Relaxed structures: P212121 KAs(001) on P42/mnm SnO2(110)

1 cell of KAs(001) on 2 of SnO2(110), with [100] along [001]; the film is strained by +1.3% and +0.1% in the plane and −0.3% along its normal. The learned potential PET-MAD placed the film on the substrate, for up to three pairs of terminations. DFT then relaxed up to 6 Å on each side of the interface, with the rest of the substrate held and the rest of the film rigid, and the same atoms of each slab alone.

The interface (16 As, 16 K, 48 O and 24 Sn atoms), relaxed in r2SCAN+rVV10:
104
Lattice="6.4097 0 0 0 6.7203 0 0 0 57.6" pbc="T T F"
O 3.204 0 7.118
O 6.409 0 7.118
O 1.602 2.111 8.291
O 4.807 2.111 8.291
O 1.602 4.6 8.289
O 4.806 4.6 8.289
Sn 1.602 6.716 8.283
Sn 4.807 6.716 8.283
Sn 3.204 3.356 8.554
Sn 6.409 3.356 8.554
O 0.001 6.716 9.731
O 3.206 6.716 9.731
O -0.001 3.359 10.547
O 3.204 3.359 10.547
O 1.603 1.313 11.824
O 4.807 1.313 11.824
O 1.602 5.403 11.825
O 4.807 5.403 11.825
Sn 0 6.718 11.777
Sn 3.205 6.718 11.777
Sn 1.602 3.358 11.867
Sn 4.807 3.358 11.867
O 0 3.36 13.123
O 3.205 3.36 13.123
O 0 0 13.871
O 3.205 0 13.871
Sn 1.602 0 15.177
Sn 4.807 0 15.177
O 1.602 2.054 15.177
O 4.807 2.054 15.177
Sn 0 3.36 15.177
Sn 3.205 3.36 15.177
O 1.602 4.666 15.177
O 4.807 4.666 15.177
O 0 0 16.483
O 3.205 0 16.483
O 0 3.36 17.231
O 3.205 3.36 17.231
Sn 0 0 18.538
Sn 3.205 0 18.538
O 1.602 1.306 18.538
O 4.807 1.306 18.538
Sn 1.602 3.36 18.538
Sn 4.807 3.36 18.538
O 1.602 5.414 18.538
O 4.807 5.414 18.538
O 0 3.36 19.844
O 3.205 3.36 19.844
O 0 0 20.591
O 3.205 0 20.591
Sn 4.808 0.003 21.854
O 1.602 2.047 21.916
O 4.807 2.049 21.912
Sn 0 3.361 21.923
Sn 3.205 3.361 21.924
O 1.602 4.673 21.917
O 4.807 4.675 21.92
Sn 1.601 6.72 21.856
O 3.206 0.005 23.183
O 6.408 0.005 23.19
O 3.205 3.354 23.993
O 6.409 3.354 23.989
Sn 0.003 0.004 25.189
Sn 3.2 0.002 25.176
O 4.805 1.26 25.426
Sn 4.811 3.334 25.374
Sn 1.599 3.381 25.38
O 1.602 5.454 25.384
O 1.605 1.272 25.516
O 4.806 5.451 25.515
O 3.208 3.366 26.64
O 6.407 3.36 26.643
K 4.697 4.842 28.328
K 1.73 2.259 28.545
As 1.329 5.654 29.619
As 5.959 0.47 30.403
As 2.916 4.701 31.19
K 6.117 3.545 31.729
As 4.456 6.436 32.168
K 1.316 0.061 33.124
K 3.451 3.176 34.054
As 0.247 2.973 35.208
K 4.937 0.118 35.582
As 1.77 1.28 36.164
As 4.986 3.767 36.89
K 1.732 4.933 37.473
As 3.452 2.08 37.845
K 0.245 1.873 39.005
K 4.476 5.231 39.81
As 1.27 5.422 40.972
K 2.986 1.57 41.342
As 6.151 0.402 41.92
As 2.952 4.642 42.656
K 6.196 3.475 43.235
As 4.472 6.338 43.606
K 1.271 6.53 44.766
K 3.465 3.195 45.585
As 0.232 3.026 46.736
K 4.958 0.143 47.124
As 1.775 1.305 47.634
As 5.018 3.806 48.469
K 1.914 4.941 48.901
As 3.41 2.08 49.333
K 0.147 1.779 50.42

The strained slab of P212121 KAs(001) alone (16 As and 16 K atoms), relaxed in r2SCAN+rVV10:
32
Lattice="6.4097 0 0 0 6.7203 0 0 0 35.84" pbc="T T F"
K 4.589 5.106 6.936
As 1.308 5.42 7.979
K 2.813 1.555 8.441
As 6.117 0.424 8.862
As 2.939 4.632 9.677
K 6.183 3.475 10.22
As 4.486 6.359 10.588
K 1.258 6.524 11.749
K 3.456 3.148 12.567
As 0.253 2.945 13.72
K 4.942 0.091 14.094
As 1.776 1.252 14.676
As 4.992 3.739 15.402
K 1.738 4.905 15.985
As 3.458 2.053 16.357
K 0.251 1.846 17.517
K 4.482 5.203 18.323
As 1.275 5.395 19.484
K 2.991 1.543 19.855
As 6.157 0.374 20.432
As 2.957 4.614 21.168
K 6.202 3.447 21.747
As 4.478 6.311 22.119
K 1.276 6.502 23.278
K 3.47 3.168 24.097
As 0.238 2.998 25.248
K 4.964 0.115 25.637
As 1.781 1.277 26.146
As 5.024 3.779 26.981
K 1.92 4.913 27.413
As 3.416 2.053 27.845
K 0.153 1.752 28.932
